Relaxed point defects in MgCdZn2Se4 (I-42m)

Each is one defect in a periodic cell, named by the atoms that it adds and removes. Nearby atoms may have rearranged, and its site needn't be the most stable one. Unless it was free, the lattice is the bulk crystal's, which may come from another functional.

One interstitial P atom (Cd6Mg6PSe24Zn12, charge +3), loosely relaxed in HSE06:
49
Lattice="2.8975 -8.6925 -5.8869 2.8975 8.6925 -5.8869 8.6925 -2.8975 5.8869" pbc="T T T"
Zn 5.748 2.94 -8.8
Zn 6.276 -2.782 -8.721
Se 4.298 -4.273 -7.617
Se 4.25 1.559 -7.419
Se 7.37 -1.267 -7.339
Mg 2.929 8.512 -5.879
Cd 5.883 -6.064 -5.775
Mg 8.643 -2.828 -5.805
Cd 5.702 0.107 -5.817
Cd 11.551 0.075 -5.846
Se 7.235 -4.344 -4.37
Se 4.356 4.393 -4.387
Se 4.176 -7.339 -4.304
Se 4.33 -1.532 -4.338
Se 10.116 -1.469 -4.309
Se 7.292 1.521 -4.315
Se 12.91 -4.541 -4.18
Zn 5.841 -8.587 -2.975
Zn 8.655 -0.016 -2.993
Zn 5.751 2.89 -3.034
Zn 8.636 -5.647 -2.86
Zn 5.78 -2.932 -2.945
Zn 2.941 -0.102 -2.931
Zn 11.448 -2.77 -2.776
Se 6.972 4.566 -1.707
Se 7.248 -7.16 -1.593
Se 4.399 -4.409 -1.587
Se 1.438 -1.469 -1.578
Se 7.243 -1.457 -1.618
Se 4.418 1.396 -1.625
Se 10.169 1.398 -1.635
Se 10.145 -4.345 -1.515
Se 10.026 -10.37 -1.377
Cd 8.572 3.044 -0.56
Mg 5.9 -0.002 -0.122
Mg 5.804 -5.787 -0.012
Mg 11.548 -5.751 0.006
Cd 3.056 -2.822 -0.029
Cd 8.631 -2.893 0.056
Mg 11.512 0.079 0.053
Se 4.47 -1.251 1.54
Se 10.196 -7.19 1.555
Se 7.171 -4.389 1.602
Se 10.218 -1.47 1.612
Se 7.433 1.459 1.726
P 9.706 1.865 1.923
Zn 8.716 -5.785 2.899
Zn 5.739 -2.874 2.855
Zn 8.614 -0.535 3.107

One interstitial P atom (Cd6Mg6PSe24Zn12, charge +2, atomic moments summing to 0.6 μB), loosely relaxed in HSE06:
49
Lattice="2.8975 -8.6925 -5.8869 2.8975 8.6925 -5.8869 8.6925 -2.8975 5.8869" pbc="T T T"
Zn 8.689 0.022 -8.782
Zn 5.759 2.901 -8.751
Zn 5.938 -2.96 -8.602
Se 7.312 -1.44 -7.352
Se 4.241 1.523 -7.383
Se 4.359 -4.33 -7.327
Mg 8.68 2.903 -5.854
Mg 2.97 -2.873 -5.805
Mg 8.608 -2.944 -5.786
Cd 5.731 0.023 -5.842
Cd 11.58 0.03 -5.821
Cd 5.741 -5.912 -5.723
Se 4.268 4.432 -4.364
Se 10.092 -1.543 -4.345
Se 7.239 1.521 -4.297
Se 4.18 -7.387 -4.223
Se 7.219 -4.333 -4.224
Se 4.314 -1.456 -4.22
Se 10.206 -7.153 -4.057
Se 12.895 -4.423 -4.061
Zn 8.601 -0.103 -3.077
Zn 5.646 2.917 -3.052
Zn 5.764 -2.88 -2.858
Zn 2.921 0.025 -2.858
Zn 8.598 -5.623 -2.72
Zn 11.386 -2.778 -2.726
Se 10.367 1.205 -1.9
Se 6.981 4.603 -1.781
Se 7.202 -7.205 -1.519
Se 4.374 -4.396 -1.527
Se 1.409 -1.403 -1.535
Se 7.229 -1.389 -1.529
Se 4.393 1.484 -1.516
Se 10.128 -10.253 -1.447
Se 10.157 -4.355 -1.387
Cd 8.679 2.909 -1.182
Cd 2.988 -2.817 0.019
Mg 5.9 0.125 -0.034
Cd 8.656 -2.826 0.13
Mg 11.516 0.057 0.082
Mg 11.535 5.664 0.061
P 9.407 2.166 1.246
Se 4.444 -1.225 1.54
Se 10.251 -7.222 1.56
Se 7.168 -4.374 1.629
Se 10.183 -1.378 1.678
Zn 8.834 -5.73 2.835
Zn 5.792 -2.754 2.86
Zn 8.772 -0.147 3.227

One interstitial P atom (Cd6Mg6PSe24Zn12, charge +1), relaxed in HSE06:
49
Lattice="2.8975 -8.6925 -5.8869 2.8975 8.6925 -5.8869 8.6925 -2.8975 5.8869" pbc="T T T"
Zn 8.697 0.004 -8.753
Zn 5.739 2.889 -8.731
Zn 5.938 -2.965 -8.592
Se 4.386 -4.366 -7.301
Se 7.319 -1.442 -7.314
Se 4.181 1.596 -7.325
Cd 5.694 0.041 -5.884
Mg 8.681 2.912 -5.852
Mg 14.404 -3.086 -5.757
Mg 8.644 -3.004 -5.829
Mg 2.997 -2.874 -5.825
Cd 11.589 -0.008 -5.806
Cd 5.746 -5.924 -5.693
Se 10.098 -1.608 -4.361
Se 4.254 4.432 -4.382
Se 7.225 1.501 -4.335
Se 4.182 -7.402 -4.195
Se 7.251 -4.348 -4.211
Se 4.326 -1.452 -4.219
Se 10.211 -7.249 -3.943
Se 12.985 -4.429 -3.943
Zn 8.621 -0.112 -3.12
Zn 5.631 2.896 -3.096
Zn 5.794 -2.869 -2.859
Zn 2.924 0.017 -2.842
Zn 8.641 -5.67 -2.724
Zn 11.448 -2.787 -2.73
Se 10.335 1.245 -2.021
Se 6.948 4.624 -1.9
Se 7.213 -7.218 -1.491
Se 4.381 -4.383 -1.535
Se 1.397 -1.411 -1.525
Se 7.234 -1.352 -1.527
Se 4.406 1.484 -1.507
Se 10.136 -10.309 -1.414
Se 10.166 -4.346 -1.383
Cd 8.62 2.955 -1.155
Cd 2.986 -2.82 0.025
Mg 5.937 0.176 0.019
Cd 8.681 -2.797 0.111
Mg 11.334 0.215 0.087
P 9.293 2.268 1.105
Se 10.281 -7.228 1.532
Se 4.447 -1.212 1.527
Se 7.192 -4.347 1.588
Se 10.193 -1.385 1.7
Zn 8.841 -5.736 2.802
Zn 5.809 -2.748 2.839
Zn 8.764 -0.161 3.256

One interstitial P atom (Cd6Mg6PSe24Zn12, atomic moments summing to 0.5 μB), relaxed in HSE06:
49
Lattice="2.8975 -8.6925 -5.8869 2.8975 8.6925 -5.8869 8.6925 -2.8975 5.8869" pbc="T T T"
Zn 5.817 -2.796 -8.913
Zn 5.724 2.992 -8.659
Zn 8.963 -0.322 -8.487
Se 4.232 -4.147 -7.623
Se 4.29 1.483 -7.381
Se 7.278 -1.596 -7.322
Cd 5.785 -5.58 -6.114
Mg 8.684 2.859 -5.88
Mg 8.712 -2.985 -5.773
Cd 11.663 -0.055 -5.793
Cd 5.807 -0.003 -5.83
Mg 2.887 2.921 -5.846
P 3.697 -6.486 -4.746
Se 5.159 -8.137 -4.646
Se 13.116 -4.179 -4.351
Se 7.216 -4.365 -4.276
Se 4.28 -1.505 -4.319
Se 10.087 -1.487 -4.265
Se 7.291 1.496 -4.284
Se 4.313 4.339 -4.305
Zn 2.872 0 -2.964
Zn 8.669 -5.834 -2.927
Zn 5.761 -2.894 -2.929
Zn 11.59 -2.877 -2.911
Zn 8.674 0.008 -2.896
Zn 5.807 2.921 -2.939
Zn 11.539 2.89 -2.932
Zn 8.773 5.647 -2.905
Se 10.143 -10.179 -1.619
Se 10.143 -4.37 -1.587
Se 1.411 -1.455 -1.625
Se 7.147 -1.381 -1.562
Se 4.358 1.449 -1.625
Se 7.268 -7.251 -1.473
Se 4.392 -4.353 -1.496
Se 10.16 1.413 -1.527
Se 7.213 4.359 -1.52
Mg 11.542 -5.786 -0.009
Cd 8.661 -2.867 -0.01
Cd 2.893 -2.841 0.038
Mg 5.705 0.024 0.01
Cd 8.724 2.916 0.074
Se 7.223 -4.439 1.543
Se 10.135 -7.135 1.611
Se 4.544 -1.565 1.622
Se 10.154 -1.396 1.573
Se 7.162 1.416 1.552
Zn 8.649 0.013 2.919
Mg 8.723 -2.864 5.757

One interstitial P atom (Cd6Mg6PSe24Zn12, charge -1), loosely relaxed in HSE06:
49
Lattice="2.8975 -8.6925 -5.8869 2.8975 8.6925 -5.8869 8.6925 -2.8975 5.8869" pbc="T T T"
Zn 5.818 -2.77 -8.934
Zn 5.848 2.93 -8.712
Zn 8.999 -0.349 -8.522
Se 4.213 -4.106 -7.685
Se 4.318 1.493 -7.391
Se 7.289 -1.598 -7.32
Cd 5.671 -5.48 -5.974
Mg 2.972 -8.596 -5.932
Mg 8.668 2.842 -5.907
Mg 2.898 2.922 -5.865
Mg 8.738 -2.971 -5.779
Cd 11.716 -0.096 -5.807
Cd 5.794 -0.021 -5.832
P 3.757 -6.56 -4.785
Se 5.287 -8.274 -4.699
Se 13.092 -4.178 -4.369
Se 4.27 -1.502 -4.295
Se 7.273 1.5 -4.286
Se 4.308 4.362 -4.332
Se 7.27 -4.312 -4.237
Se 10.09 -1.472 -4.247
Zn 2.855 0.035 -2.952
Zn 11.581 2.853 -2.97
Zn 8.678 -5.827 -2.894
Zn 5.78 -2.877 -2.894
Zn 11.602 -2.876 -2.9
Zn 8.644 0.006 -2.881
Zn 5.769 2.927 -2.948
Zn 8.818 5.561 -2.9
Se 10.153 -10.232 -1.652
Se 1.365 -1.428 -1.658
Se 10.142 -4.345 -1.554
Se 4.269 1.557 -1.617
Se 7.284 -7.277 -1.459
Se 4.386 -4.328 -1.481
Se 7.081 -1.304 -1.506
Se 10.161 1.414 -1.542
Se 7.21 4.328 -1.517
Mg 11.56 -5.802 -0.011
Cd 2.857 -2.768 0.022
Cd 8.615 -2.834 -0.025
Mg 5.511 0.098 0.059
Cd 8.711 2.886 0.09
Se 7.249 -4.493 1.508
Se 10.14 -1.383 1.543
Se 10.182 -7.181 1.603
Se 4.602 -1.667 1.635
Se 7.117 1.406 1.552
Zn 8.631 0.007 2.917

One interstitial P atom (Cd6Mg6PSe24Zn12, charge -3), loosely relaxed in HSE06:
49
Lattice="2.8975 -8.6925 -5.8869 2.8975 8.6925 -5.8869 8.6925 -2.8975 5.8869" pbc="T T T"
Zn 5.818 -2.889 -8.866
Zn 5.669 2.792 -8.855
Se 4.309 -4.363 -7.622
Se 7.279 -1.48 -7.441
Se 4.197 1.465 -7.427
Cd 5.732 -5.925 -6.047
Cd 11.564 -0.063 -5.905
Mg 8.682 -2.9 -5.819
Cd 5.799 0.066 -5.835
Cd 5.841 5.734 -5.805
Mg 8.633 2.937 -5.741
Se 4.235 -1.587 -4.506
Se 4.258 -7.356 -4.356
Se 7.129 -4.371 -4.438
Se 13.046 -4.332 -4.357
Se 4.277 4.248 -4.322
Se 10.031 -1.433 -4.238
Se 7.296 1.464 -4.179
Se 9.822 -6.976 -3.964
Zn 5.527 -3.107 -3.137
Zn 5.806 -8.718 -2.969
Zn 11.534 -2.922 -2.986
Zn 5.794 2.923 -2.892
Zn 8.737 5.795 -2.891
Zn 3.305 -0.119 -2.752
Zn 8.397 -5.595 -2.73
Zn 8.66 0.015 -2.464
Se 6.827 -1.693 -1.806
Se 10.52 1.765 -1.848
Se 10.252 -10.126 -1.644
Se 4.261 -4.552 -1.574
Se 10.041 -4.222 -1.517
Se 1.608 -1.397 -1.534
Se 7.238 4.398 -1.511
Se 7.039 -7.215 -1.434
Se 4.661 1.357 -1.385
Mg 11.551 -5.807 -0.271
Cd 8.731 -2.517 0.041
Mg 11.283 0.045 -0.029
P 8.744 0.066 -0.011
Cd 8.671 2.68 0.007
Mg 6.223 -0.032 0.127
Se 10.297 -7.225 1.393
Se 7.276 -4.224 1.479
Se 4.463 -1.392 1.579
Se 10.606 -1.627 1.857
Zn 8.758 0.016 2.481
Zn 8.969 -5.571 2.701
Mg 8.67 -2.968 5.787

One interstitial P atom (Cd6Mg6PSe24Zn12, charge -2, atomic moments summing to 0.6 μB), loosely relaxed in HSE06:
49
Lattice="2.8975 -8.6925 -5.8869 2.8975 8.6925 -5.8869 8.6925 -2.8975 5.8869" pbc="T T T"
Zn 5.816 -2.879 -8.848
Zn 5.665 2.808 -8.837
Se 4.298 -4.363 -7.612
Se 7.283 -1.457 -7.452
Se 4.205 1.468 -7.406
Cd 5.737 -5.927 -6.049
Cd 11.57 -0.041 -5.901
Mg 8.672 -2.869 -5.83
Cd 5.808 0.055 -5.829
Mg 8.655 2.889 -5.764
Cd 5.837 5.731 -5.788
Se 7.14 -4.365 -4.457
Se 4.289 -1.617 -4.46
Se 4.256 -7.316 -4.346
Se 13.072 -4.293 -4.339
Se 4.269 4.249 -4.305
Se 10.047 -1.429 -4.237
Se 7.312 1.447 -4.176
Se 9.867 -6.968 -4.09
Zn 5.562 -3.16 -3.079
Zn 5.805 -8.692 -2.981
Zn 11.552 -2.905 -2.969
Zn 5.8 2.915 -2.903
Zn 8.453 -5.585 -2.803
Zn 3.237 -0.173 -2.793
Zn 8.687 -0.013 -2.528
Se 6.905 -1.725 -1.77
Se 10.446 1.761 -1.772
Se 10.243 -10.1 -1.652
Se 7.103 -7.197 -1.494
Se 4.262 -4.56 -1.542
Se 10.095 -4.279 -1.535
Se 1.575 -1.4 -1.5
Se 4.602 1.335 -1.454
Se 7.213 4.43 -1.534
Mg 11.558 -5.839 -0.195
Cd 8.726 -2.652 0.015
P 8.784 0.023 -0.024
Mg 11.33 0.033 -0.009
Cd 8.683 2.798 0.006
Mg 6.192 -0.034 0.065
Se 10.229 -7.199 1.475
Se 7.23 -4.25 1.502
Se 4.457 -1.362 1.557
Se 10.515 -1.66 1.805
Zn 8.745 0.038 2.522
Zn 8.902 -5.532 2.765
Zn 5.813 -2.858 2.985
Mg 8.671 -2.914 5.801
